Relaxed structures: Pa-3 PtP2(110) on Pna21 MgGeN2(010)

2 cells of PtP2(110) on 3 of MgGeN2(010), with [001] along [100]; the film is strained by −3.9% and −4.2% in the plane and +2.9% along its normal. The learned potential PET-MAD placed the film on the substrate, for up to three pairs of terminations. DFT then relaxed up to 6 Å on each side of the interface, with the rest of the substrate held and the rest of the film rigid, and the same atoms of each slab alone.

The interface (36 Ge, 36 Mg, 72 N, 88 P and 44 Pt atoms), relaxed in r2SCAN+rVV10:
276
Lattice="0 5.4905 0 -15.4853 0 0 0 0 56" pbc="T T F"
N -12.403 2.248 6.936
N -7.241 2.248 6.936
N -2.08 2.248 6.936
Mg -10.402 2.253 7.096
Mg -5.24 2.253 7.096
Mg -0.079 2.253 7.096
N -14.778 0.36 7.212
N -9.616 0.36 7.212
N -4.454 0.36 7.212
Ge -13.025 0.684 7.373
Ge -7.863 0.684 7.373
Ge -2.702 0.684 7.373
N -12.2 5.142 8.616
N -7.038 5.142 8.616
N -1.877 5.142 8.616
Mg -12.915 3.246 8.665
Mg -7.753 3.246 8.665
Mg -2.591 3.246 8.665
Ge -10.344 5.087 8.722
Ge -5.182 5.087 8.722
Ge -0.021 5.087 8.722
N -15.01 3.3 8.83
N -9.848 3.3 8.83
N -4.686 3.3 8.83
N -14.998 0.559 10.248
N -9.836 0.559 10.248
N -4.675 0.559 10.248
Mg -12.899 0.473 10.418
Mg -7.737 0.473 10.418
Mg -2.575 0.473 10.418
Ge -10.37 2.349 10.36
Ge -5.209 2.349 10.36
Ge -0.047 2.349 10.36
N -12.226 2.425 10.479
N -7.064 2.425 10.479
N -1.902 2.425 10.479
N -14.804 3.075 11.896
N -9.642 3.075 11.896
N -4.48 3.075 11.896
Ge -12.945 3.15 12.019
Ge -7.783 3.15 12.019
Ge -2.621 3.15 12.019
Mg -10.324 5.024 12.002
Mg -5.162 5.024 12.002
Mg 0 5.024 12.002
N -12.416 4.941 12.135
N -7.254 4.941 12.135
N -2.093 4.941 12.135
N -12.416 2.195 13.541
N -7.254 2.195 13.541
N -2.093 2.195 13.541
Ge -12.945 0.405 13.656
Ge -7.783 0.405 13.656
Ge -2.621 0.405 13.656
Mg -10.324 2.278 13.674
Mg -5.162 2.278 13.674
Mg 0 2.278 13.674
N -14.804 0.33 13.779
N -9.642 0.33 13.779
N -4.48 0.33 13.779
N -12.223 5.161 15.193
N -7.061 5.161 15.193
N -1.899 5.161 15.193
Mg -12.905 3.212 15.298
Mg -7.743 3.212 15.298
Mg -2.581 3.212 15.298
Ge -10.364 5.086 15.316
Ge -5.202 5.086 15.316
Ge -0.04 5.086 15.316
N -14.997 3.295 15.431
N -9.835 3.295 15.431
N -4.673 3.295 15.431
N -14.997 0.55 16.837
N -9.835 0.55 16.837
N -4.673 0.55 16.837
Mg -12.905 0.467 16.97
Mg -7.743 0.467 16.97
Mg -2.581 0.467 16.97
Ge -10.364 2.34 16.953
Ge -5.202 2.34 16.953
Ge -0.04 2.34 16.953
N -12.223 2.415 17.075
N -7.061 2.415 17.075
N -1.899 2.415 17.075
N -14.804 3.075 18.49
N -9.642 3.075 18.49
N -4.48 3.075 18.49
Ge -12.945 3.15 18.612
Ge -7.783 3.15 18.612
Ge -2.621 3.15 18.612
Mg -10.324 5.024 18.595
Mg -5.162 5.024 18.595
Mg 0 5.024 18.595
N -12.416 4.941 18.728
N -7.254 4.941 18.728
N -2.093 4.941 18.728
N -12.416 2.195 20.134
N -7.254 2.195 20.134
N -2.093 2.195 20.134
Ge -12.945 0.405 20.249
Ge -7.783 0.405 20.249
Ge -2.621 0.405 20.249
Mg -10.324 2.278 20.267
Mg -5.162 2.278 20.267
Mg 0 2.278 20.267
N -14.802 0.316 20.356
N -9.636 0.341 20.369
N -4.477 0.328 20.384
N -12.226 5.149 21.776
N -7.051 5.195 21.799
N -1.889 5.159 21.784
Mg -12.932 3.213 21.876
Mg -7.722 3.244 21.905
Mg -2.559 3.202 21.925
Ge -10.373 5.087 21.884
Ge -5.188 5.09 21.924
Ge -0.032 5.058 21.884
N -9.837 3.31 21.968
N -15.006 3.268 22.056
N -4.657 3.299 22.053
N -14.899 0.512 23.346
N -9.934 0.59 23.415
N -4.631 0.548 23.454
Mg -7.825 0.587 23.495
Ge -10.402 2.404 23.507
Mg -12.843 0.479 23.559
Mg -2.539 0.458 23.576
Ge -0.021 2.247 23.561
Ge -5.124 2.347 23.611
N -12.263 2.451 23.65
N -1.855 2.386 23.713
N -6.992 2.489 23.71
N -9.678 3.247 24.913
N -4.276 3.142 25.089
Mg -15.006 4.883 25.054
Mg -5.291 4.982 25.087
N -14.825 2.828 25.19
Ge -7.861 3.228 25.194
N -1.667 4.976 25.201
Mg -10.385 5.087 25.19
N -7.354 5.101 25.225
Ge -12.947 2.91 25.306
Ge -2.389 3.15 25.337
N -12.898 4.923 25.514
P -8.163 0.356 26.494
P -1.437 0.301 26.606
Pt -0.463 2.39 27.192
P -12.553 4.762 27.215
P -10.863 0.523 27.482
Pt -7.93 2.429 27.473
Pt -11.886 2.572 27.452
Pt -4.112 2.636 27.495
P -4.991 4.747 27.485
P -3.291 0.502 27.686
P -0.362 4.553 28.134
P -8.017 4.601 28.275
P -13.903 1.902 28.403
P -6.047 1.908 28.582
Pt -13.854 5.251 29.318
P -1.281 1.943 29.441
P -9.011 1.917 29.527
P -10.799 3.097 29.46
P -3.071 3.128 29.499
Pt -9.933 5.265 29.513
Pt -6.047 5.271 29.532
Pt -2.183 5.277 29.594
P -13.826 3.094 30.261
P -6.072 3.109 30.398
P -11.92 0.349 30.619
P -4.127 0.378 30.709
P -14.815 0.339 31.527
Pt -11.888 2.504 31.527
Pt -0.235 2.506 31.537
P -7.119 0.345 31.583
Pt -7.997 2.505 31.589
Pt -4.126 2.514 31.568
P -8.899 4.657 31.567
P -1.108 4.661 31.591
P -11.871 4.654 32.455
P -4.128 4.654 32.455
P -9.937 1.909 32.741
P -2.194 1.909 32.741
P -12.921 1.917 33.637
P -5.179 1.917 33.637
P -14.701 3.09 33.636
P -6.959 3.09 33.636
Pt -13.809 5.249 33.636
Pt -9.938 5.25 33.638
Pt -6.067 5.249 33.636
Pt -2.195 5.25 33.638
P -9.94 3.099 34.537
P -2.197 3.099 34.537
P -8.005 0.354 34.818
P -0.262 0.354 34.818
P -10.985 0.341 35.717
P -3.242 0.341 35.717
Pt -11.876 2.504 35.714
Pt -8.002 2.505 35.717
Pt -4.133 2.504 35.714
Pt -0.259 2.505 35.717
P -12.765 4.666 35.714
P -5.022 4.666 35.714
P -8 4.654 36.612
P -0.257 4.654 36.612
P -13.808 1.909 36.898
P -6.065 1.909 36.898
P -9.05 1.917 37.794
P -1.307 1.917 37.794
P -10.83 3.09 37.793
P -3.087 3.09 37.793
Pt -13.809 5.25 37.795
Pt -9.938 5.249 37.793
Pt -6.067 5.25 37.795
Pt -2.195 5.249 37.793
P -13.811 3.099 38.694
P -6.068 3.099 38.694
P -11.876 0.354 38.975
P -4.133 0.354 38.975
P -14.856 0.341 39.874
P -7.113 0.341 39.874
Pt -11.873 2.505 39.874
Pt -8.004 2.504 39.871
Pt -4.13 2.505 39.874
Pt -0.262 2.504 39.871
P -8.893 4.666 39.871
P -1.151 4.666 39.871
P -11.871 4.654 40.77
P -4.128 4.654 40.77
P -9.937 1.909 41.056
P -2.194 1.909 41.056
P -12.921 1.917 41.952
P -5.179 1.917 41.952
P -14.701 3.09 41.95
P -6.959 3.09 41.95
Pt -13.809 5.249 41.951
Pt -9.938 5.25 41.953
Pt -6.067 5.249 41.951
Pt -2.195 5.25 41.953
P -9.94 3.099 42.851
P -2.197 3.099 42.851
P -8.005 0.354 43.132
P -0.262 0.354 43.132
P -11.028 0.351 43.984
P -3.286 0.351 43.984
Pt -11.903 2.505 44.015
Pt -7.985 2.506 44.036
Pt -4.16 2.505 44.015
Pt -0.242 2.506 44.036
P -12.804 4.669 44.054
P -5.061 4.669 44.054
P -7.968 4.658 44.932
P -0.226 4.658 44.932
P -13.806 1.911 45.319
P -6.064 1.911 45.319
P -10.81 3.118 45.996
P -3.068 3.118 45.996
Pt -9.958 5.263 45.969
Pt -2.215 5.263 45.969
P -9.074 1.899 46.062
P -1.331 1.899 46.062
Pt -13.827 5.235 46.221
Pt -6.084 5.235 46.221
P -13.778 3.095 47.202
P -6.036 3.095 47.202
P -11.803 0.385 47.39
P -4.06 0.385 47.39
Pt -8.12 2.467 48.046
Pt -0.378 2.467 48.046
Pt -11.655 2.614 48.059
Pt -3.913 2.614 48.059
P -9.047 4.598 48.065
P -1.305 4.598 48.065
P -14.989 0.341 48.335
P -7.246 0.341 48.335
P -11.034 4.667 49.117
P -3.291 4.667 49.117

The strained slab of Pa-3 PtP2(110) alone (88 P and 44 Pt atoms), relaxed in r2SCAN+rVV10:
132
Lattice="0 5.4905 0 -15.4853 0 0 0 0 35.84" pbc="T T F"
P -8.803 0.245 6.568
P -1.061 0.246 6.569
P -12.622 4.63 7.366
P -4.88 4.63 7.366
P -10.819 0.383 7.621
P -3.077 0.383 7.622
Pt -8.191 2.386 7.674
Pt -0.449 2.387 7.674
Pt -11.753 2.519 7.686
Pt -4.01 2.519 7.686
P -8.052 4.627 8.334
P -0.309 4.628 8.334
P -13.823 1.891 8.517
P -6.081 1.891 8.517
Pt -13.766 5.256 9.5
Pt -6.024 5.257 9.5
P -10.787 3.135 9.628
P -3.045 3.135 9.628
P -9.053 1.92 9.714
P -1.31 1.92 9.714
Pt -9.903 5.26 9.711
Pt -2.16 5.261 9.711
P -13.792 3.091 10.395
P -6.05 3.091 10.395
P -11.887 0.36 10.776
P -4.144 0.36 10.776
P -14.797 0.347 11.658
P -7.055 0.347 11.658
Pt -11.874 2.51 11.672
Pt -7.959 2.517 11.693
Pt -4.131 2.51 11.672
Pt -0.216 2.516 11.693
P -8.84 4.673 11.724
P -1.098 4.673 11.724
P -11.851 4.665 12.582
P -4.109 4.665 12.582
P -9.917 1.919 12.868
P -2.174 1.919 12.868
P -12.902 1.927 13.764
P -5.159 1.927 13.764
P -14.682 3.1 13.762
P -6.939 3.1 13.762
Pt -13.79 5.259 13.763
Pt -9.918 5.26 13.765
Pt -6.047 5.259 13.763
Pt -2.176 5.26 13.765
P -9.92 3.109 14.663
P -2.177 3.109 14.663
P -7.985 0.364 14.944
P -0.242 0.364 14.944
P -10.965 0.351 15.844
P -3.222 0.351 15.844
Pt -11.856 2.514 15.84
Pt -7.982 2.515 15.843
Pt -4.113 2.514 15.84
Pt -0.239 2.515 15.843
P -12.745 4.676 15.84
P -5.003 4.676 15.84
P -7.98 4.665 16.739
P -0.237 4.665 16.739
P -13.788 1.919 17.025
P -6.046 1.919 17.025
P -9.03 1.927 17.921
P -1.288 1.927 17.921
P -10.81 3.1 17.92
P -3.068 3.1 17.92
Pt -13.79 5.26 17.922
Pt -9.918 5.259 17.92
Pt -6.047 5.26 17.922
Pt -2.176 5.259 17.92
P -13.791 3.109 18.82
P -6.049 3.109 18.82
P -11.856 0.364 19.101
P -4.114 0.364 19.101
P -14.836 0.351 20.001
P -7.094 0.351 20.001
Pt -11.853 2.515 20
Pt -7.985 2.514 19.998
Pt -4.111 2.515 20
Pt -0.242 2.514 19.998
P -8.874 4.676 19.998
P -1.131 4.676 19.998
P -11.851 4.665 20.896
P -4.109 4.665 20.896
P -9.917 1.919 21.182
P -2.174 1.919 21.182
P -12.902 1.927 22.078
P -5.159 1.927 22.078
P -14.682 3.1 22.077
P -6.939 3.1 22.077
Pt -13.79 5.259 22.077
Pt -9.918 5.26 22.079
Pt -6.047 5.259 22.077
Pt -2.176 5.26 22.079
P -9.92 3.109 22.978
P -2.177 3.109 22.978
P -7.985 0.364 23.259
P -0.242 0.364 23.259
P -11.009 0.361 24.11
P -3.266 0.361 24.11
Pt -11.884 2.515 24.142
Pt -4.141 2.515 24.142
Pt -7.965 2.516 24.163
Pt -0.223 2.516 24.163
P -12.784 4.679 24.181
P -5.042 4.679 24.181
P -7.949 4.668 25.059
P -0.206 4.668 25.059
P -13.787 1.921 25.446
P -6.044 1.921 25.446
P -10.791 3.128 26.122
P -3.048 3.128 26.122
Pt -9.938 5.274 26.096
Pt -2.195 5.274 26.096
P -9.054 1.909 26.189
P -1.312 1.909 26.189
Pt -13.807 5.245 26.348
Pt -6.064 5.245 26.348
P -13.759 3.105 27.328
P -6.016 3.105 27.328
P -11.783 0.395 27.517
P -4.04 0.395 27.517
Pt -8.101 2.477 28.172
Pt -0.358 2.477 28.172
Pt -11.636 2.624 28.185
Pt -3.893 2.624 28.185
P -9.028 4.608 28.192
P -1.285 4.608 28.192
P -14.969 0.351 28.462
P -7.226 0.351 28.462
P -11.014 4.677 29.243
P -3.271 4.677 29.243

The interface (36 Ge, 36 Mg, 72 N, 88 P and 44 Pt atoms), relaxed in r2SCAN+rVV10:
276
Lattice="0 5.4905 0 -15.4853 0 0 0 0 56" pbc="T T F"
N -14.822 3.072 6.905
N -9.66 3.072 6.905
N -4.499 3.072 6.905
Mg -10.384 4.936 7.055
Mg -5.223 4.936 7.055
Mg -0.061 4.936 7.055
N -12.392 4.948 7.189
N -7.23 4.948 7.189
N -2.068 4.948 7.189
Ge -13.157 3.316 7.322
Ge -7.996 3.316 7.322
Ge -2.834 3.316 7.322
N -12.4 2.194 8.559
N -7.238 2.194 8.559
N -2.076 2.194 8.559
Ge -12.953 0.418 8.674
Ge -7.791 0.418 8.674
Ge -2.629 0.418 8.674
Mg -10.339 2.266 8.654
Mg -5.177 2.266 8.654
Mg -0.015 2.266 8.654
N -14.804 0.328 8.793
N -9.643 0.328 8.793
N -4.481 0.328 8.793
N -12.224 5.176 10.214
N -7.062 5.176 10.214
N -1.9 5.176 10.214
Ge -10.366 5.089 10.339
Ge -5.204 5.089 10.339
Ge -0.042 5.089 10.339
Mg -12.904 3.223 10.354
Mg -7.742 3.223 10.354
Mg -2.58 3.223 10.354
N -15.007 3.295 10.449
N -9.845 3.295 10.449
N -4.683 3.295 10.449
N -14.997 0.55 11.858
N -9.835 0.55 11.858
N -4.673 0.55 11.858
Mg -12.905 0.467 11.991
Mg -7.743 0.467 11.991
Mg -2.581 0.467 11.991
Ge -10.364 2.34 11.974
Ge -5.202 2.34 11.974
Ge -0.04 2.34 11.974
N -12.223 2.415 12.097
N -7.061 2.415 12.097
N -1.899 2.415 12.097
N -14.804 3.075 13.511
N -9.642 3.075 13.511
N -4.48 3.075 13.511
Ge -12.945 3.15 13.633
Ge -7.783 3.15 13.633
Ge -2.621 3.15 13.633
Mg -10.324 5.024 13.616
Mg -5.162 5.024 13.616
Mg 0 5.024 13.616
N -12.416 4.941 13.749
N -7.254 4.941 13.749
N -2.093 4.941 13.749
N -12.416 2.195 15.155
N -7.254 2.195 15.155
N -2.093 2.195 15.155
Ge -12.945 0.405 15.27
Ge -7.783 0.405 15.27
Ge -2.621 0.405 15.27
Mg -10.324 2.278 15.288
Mg -5.162 2.278 15.288
Mg 0 2.278 15.288
N -14.804 0.33 15.393
N -9.642 0.33 15.393
N -4.48 0.33 15.393
N -12.223 5.161 16.807
N -7.061 5.161 16.807
N -1.899 5.161 16.807
Mg -12.905 3.212 16.913
Mg -7.743 3.212 16.913
Mg -2.581 3.212 16.913
Ge -10.364 5.086 16.93
Ge -5.202 5.086 16.93
Ge -0.04 5.086 16.93
N -14.997 3.295 17.046
N -9.835 3.295 17.046
N -4.673 3.295 17.046
N -14.997 0.55 18.451
N -9.835 0.55 18.451
N -4.673 0.55 18.451
Mg -12.905 0.467 18.584
Mg -7.743 0.467 18.584
Mg -2.581 0.467 18.584
Ge -10.364 2.34 18.567
Ge -5.202 2.34 18.567
Ge -0.04 2.34 18.567
N -12.223 2.415 18.69
N -7.061 2.415 18.69
N -1.899 2.415 18.69
N -14.804 3.075 20.104
N -9.642 3.075 20.104
N -4.48 3.075 20.104
Ge -12.945 3.15 20.227
Ge -7.783 3.15 20.227
Ge -2.621 3.15 20.227
Mg -10.324 5.024 20.209
Mg -5.162 5.024 20.209
Mg 0 5.024 20.209
N -12.41 4.937 20.345
N -2.085 4.936 20.328
N -7.271 4.946 20.354
N -2.06 2.192 21.721
Ge -2.62 0.416 21.832
N -12.434 2.19 21.777
N -7.284 2.21 21.757
N -4.477 0.346 21.923
Ge -12.949 0.392 21.858
Ge -7.788 0.416 21.876
Mg -15.457 2.293 21.908
Mg -10.344 2.253 21.861
Mg -5.174 2.288 21.896
N -14.791 0.327 21.995
N -9.651 0.303 22.028
N -1.862 5.157 23.346
Mg -2.602 3.25 23.398
N -12.211 5.123 23.39
N -7.074 5.205 23.416
Mg -7.763 3.26 23.49
Ge -5.191 5.137 23.499
Mg -12.895 3.171 23.61
N -4.66 3.364 23.613
Ge -10.367 5.049 23.559
Ge -0.027 5.114 23.553
N -9.946 3.231 23.651
N -14.951 3.338 23.706
N -4.559 0.645 24.855
N -14.957 0.628 25.033
Mg -12.912 0.375 25.095
N -9.841 0.5 25.11
Mg -2.576 0.465 25.078
N -1.896 2.436 25.139
Mg -7.682 0.544 25.225
Ge -10.429 2.255 25.166
Ge -5.011 2.361 25.188
Ge -0.051 2.378 25.198
N -6.987 2.546 25.218
N -12.288 2.317 25.625
P -2.804 3.148 26.357
P -7.16 3.204 26.753
P -9.361 3.215 26.879
P -13.015 2.041 27.204
P -14.851 3.233 27.298
Pt -13.931 5.374 27.343
Pt -9.831 5.346 27.484
P -5.698 1.869 27.591
Pt -2.481 5.096 27.556
Pt -6.587 5.233 27.567
P -2.487 1.872 28.169
P -10.027 1.942 28.424
P -12.006 4.763 28.39
P -4.53 4.677 28.549
P -15.094 0.433 29.415
Pt -12.057 2.614 29.378
Pt -0.489 2.581 29.423
Pt -4.444 2.545 29.491
P -1.377 4.747 29.535
P -7.349 0.45 29.644
P -9.073 4.734 29.603
Pt -8.229 2.579 29.725
P -12.107 0.439 30.29
P -4.379 0.392 30.381
P -14.03 3.177 30.62
P -6.285 3.204 30.735
P -1.523 1.999 31.528
Pt -14.038 5.335 31.54
P -11.109 3.177 31.562
P -3.32 3.16 31.558
Pt -10.208 5.333 31.582
Pt -6.284 5.334 31.636
Pt -2.421 5.324 31.578
P -9.332 1.988 31.665
P -14.04 1.993 32.482
P -6.297 1.993 32.482
P -8.232 4.738 32.768
P -0.489 4.738 32.768
P -11.209 0.428 33.663
P -3.467 0.428 33.663
Pt -12.102 2.587 33.663
Pt -8.23 2.589 33.665
Pt -4.359 2.587 33.663
Pt -0.488 2.589 33.665
P -12.989 4.747 33.664
P -5.247 4.747 33.664
P -8.229 0.438 34.564
P -0.486 0.438 34.564
P -10.164 3.183 34.844
P -2.421 3.183 34.844
P -13.146 2.004 35.741
P -5.403 2.004 35.741
P -14.926 3.171 35.744
P -7.184 3.171 35.744
Pt -14.035 5.333 35.741
Pt -10.167 5.334 35.744
Pt -6.293 5.333 35.741
Pt -2.424 5.334 35.744
P -10.168 1.993 36.639
P -2.426 1.993 36.639
P -12.103 4.738 36.925
P -4.36 4.738 36.925
P -15.081 0.428 37.82
P -7.338 0.428 37.82
Pt -12.102 2.589 37.822
Pt -8.23 2.587 37.82
Pt -4.359 2.589 37.822
Pt -0.488 2.587 37.82
P -9.118 4.747 37.821
P -1.375 4.747 37.821
P -12.1 0.438 38.721
P -4.357 0.438 38.721
P -14.035 3.183 39.002
P -6.292 3.183 39.002
P -9.275 2.004 39.898
P -1.532 2.004 39.898
P -11.055 3.171 39.901
P -3.312 3.171 39.901
Pt -14.038 5.334 39.901
Pt -10.164 5.333 39.898
Pt -6.295 5.334 39.901
Pt -2.421 5.333 39.898
P -14.04 1.993 40.797
P -6.297 1.993 40.797
P -8.232 4.738 41.083
P -0.489 4.738 41.083
P -11.209 0.428 41.977
P -3.467 0.428 41.977
Pt -12.102 2.587 41.977
Pt -8.23 2.589 41.98
Pt -4.359 2.587 41.977
Pt -0.488 2.589 41.98
P -12.989 4.747 41.978
P -5.247 4.747 41.978
P -8.229 0.438 42.878
P -0.486 0.438 42.878
P -10.164 3.183 43.159
P -2.421 3.183 43.159
P -14.883 3.18 44.011
P -7.14 3.18 44.011
Pt -14.008 5.334 44.042
Pt -6.265 5.334 44.042
P -13.107 2.008 44.081
P -5.364 2.008 44.081
Pt -10.183 5.335 44.063
Pt -2.441 5.335 44.063
P -10.2 1.996 44.959
P -2.457 1.996 44.959
P -12.105 4.74 45.346
P -4.362 4.74 45.346
P -15.1 0.457 46.023
P -7.358 0.457 46.023
Pt -8.21 2.602 45.996
Pt -0.468 2.602 45.996
P -9.094 4.729 46.089
P -1.352 4.729 46.089
Pt -12.084 2.574 46.248
Pt -4.342 2.574 46.248
P -12.133 0.434 47.229
P -4.39 0.434 47.229
P -14.108 3.214 47.417
P -6.365 3.214 47.417
P -9.121 1.937 48.092
P -1.378 1.937 48.092
Pt -10.048 5.296 48.073
Pt -2.305 5.296 48.073
Pt -14.255 5.443 48.086
Pt -6.513 5.443 48.086
P -10.922 3.17 48.362
P -3.179 3.17 48.362
P -14.877 2.006 49.144
P -7.135 2.006 49.144
